Relaxed crystal structures

Ti6IrCu (Pm-3), relaxed in r2SCAN:
{"group": "Pm-3", "cell": {"a": 4.994}, "sites": [["Ir", "1a", 0, 0, 0], ["Cu", "1b", 0.5, 0.5, 0.5], ["Ti", "6f", 0.2525, 0, 0.5]]}

Ti4MoCu (P4/mmm), relaxed in r2SCAN:
{"group": "P4/mmm", "cell": {"a": 3.154, "c": 9.484}, "sites": [["Cu", "1a", 0, 0, 0], ["Ti", "2h", 0.5, 0.5, 0.1578], ["Ti", "2g", 0, 0, 0.3422], ["Mo", "1d", 0.5, 0.5, 0.5]]}

Zr2Ti2MoCu (P4/mmm), relaxed in r2SCAN:
{"group": "P4/mmm", "cell": {"a": 3.205, "c": 10.355}, "sites": [["Cu", "1a", 0, 0, 0], ["Zr", "2h", 0.5, 0.5, 0.1679], ["Ti", "2g", 0, 0, 0.3588], ["Mo", "1d", 0.5, 0.5, 0.5]]}

Zr2Ti2MoCu (P4/nmm), relaxed in r2SCAN:
{"group": "P4/nmm", "origin": 2, "cell": {"a": 3.206, "c": 20.82}, "sites": [["Zr", "2c", 0.25, 0.25, 0.0518], ["Cu", "2c", 0.25, 0.25, 0.8636], ["Zr", "2c", 0.25, 0.25, 0.2184], ["Ti", "2c", 0.25, 0.25, 0.6859], ["Mo", "2c", 0.25, 0.25, 0.3857], ["Ti", "2c", 0.25, 0.25, 0.5462]]}

Zr5Ti3Mo2Cu2 (P4mm), relaxed in r2SCAN:
{"group": "P4mm", "cell": {"a": 3.237, "c": 20.988}, "sites": [["Zr", "1a", 0, 0, 0.051], ["Cu", "1b", 0.5, 0.5, 0.1339], ["Zr", "1a", 0, 0, 0.214], ["Ti", "1b", 0.5, 0.5, 0.3078], ["Mo", "1a", 0, 0, 0.3786], ["Ti", "1b", 0.5, 0.5, 0.4444], ["Zr", "1a", 0, 0, 0.5446], ["Mo", "1b", 0.5, 0.5, 0.6252], ["Ti", "1a", 0, 0, 0.6923], ["Zr", "1b", 0.5, 0.5, 0.786], ["Cu", "1a", 0, 0, 0.8658], ["Zr", "1b", 0.5, 0.5, 0.9491]]}

Zr5Ti3Mo2Cu2 (P4/mmm), relaxed in r2SCAN:
{"group": "P4/mmm", "cell": {"a": 3.2, "c": 21.356}, "sites": [["Zr", "1a", 0, 0, 0], ["Zr", "2h", 0.5, 0.5, 0.1043], ["Cu", "2g", 0, 0, 0.1862], ["Zr", "2h", 0.5, 0.5, 0.2663], ["Ti", "2g", 0, 0, 0.3592], ["Mo", "2h", 0.5, 0.5, 0.4246], ["Ti", "1b", 0, 0, 0.5]]}

Ti5Nb7Cu2 (P4mm), relaxed in r2SCAN:
{"group": "P4mm", "cell": {"a": 3.251, "c": 22.126}, "sites": [["Cu", "1a", 0, 0, 0.0251], ["Ti", "1b", 0.5, 0.5, 0.0878], ["Nb", "1a", 0, 0, 0.1617], ["Nb", "1b", 0.5, 0.5, 0.2326], ["Ti", "1a", 0, 0, 0.3101], ["Nb", "1b", 0.5, 0.5, 0.3864], ["Nb", "1a", 0, 0, 0.4573], ["Ti", "1b", 0.5, 0.5, 0.533], ["Nb", "1a", 0, 0, 0.6088], ["Ti", "1b", 0.5, 0.5, 0.6847], ["Nb", "1a", 0, 0, 0.761], ["Nb", "1b", 0.5, 0.5, 0.8324], ["Ti", "1a", 0, 0, 0.906], ["Cu", "1b", 0.5, 0.5, 0.9688]]}

MgZr5Cu2 (P4/mmm), relaxed in r2SCAN:
{"group": "P4/mmm", "cell": {"a": 3.16, "c": 16.016}, "sites": [["Zr", "1a", 0, 0, 0], ["Zr", "2h", 0.5, 0.5, 0.1399], ["Cu", "2g", 0, 0, 0.2487], ["Zr", "2h", 0.5, 0.5, 0.3576], ["Mg", "1b", 0, 0, 0.5]]}

Ti6Nb7Mo3Cu2 (P4mm), relaxed in r2SCAN:
{"group": "P4mm", "cell": {"a": 3.224, "c": 28.468}, "sites": [["Cu", "1a", 0, 0, 0.0221], ["Ti", "1b", 0.5, 0.5, 0.0719], ["Mo", "1a", 0, 0, 0.1251], ["Nb", "1b", 0.5, 0.5, 0.1784], ["Ti", "1a", 0, 0, 0.2407], ["Nb", "1b", 0.5, 0.5, 0.2995], ["Nb", "1a", 0, 0, 0.355], ["Ti", "1b", 0.5, 0.5, 0.4169], ["Mo", "1a", 0, 0, 0.4718], ["Nb", "1b", 0.5, 0.5, 0.524], ["Ti", "1a", 0, 0, 0.5861], ["Nb", "1b", 0.5, 0.5, 0.645], ["Nb", "1a", 0, 0, 0.701], ["Ti", "1b", 0.5, 0.5, 0.7605], ["Nb", "1a", 0, 0, 0.8225], ["Mo", "1b", 0.5, 0.5, 0.8758], ["Ti", "1a", 0, 0, 0.929], ["Cu", "1b", 0.5, 0.5, 0.9789]]}
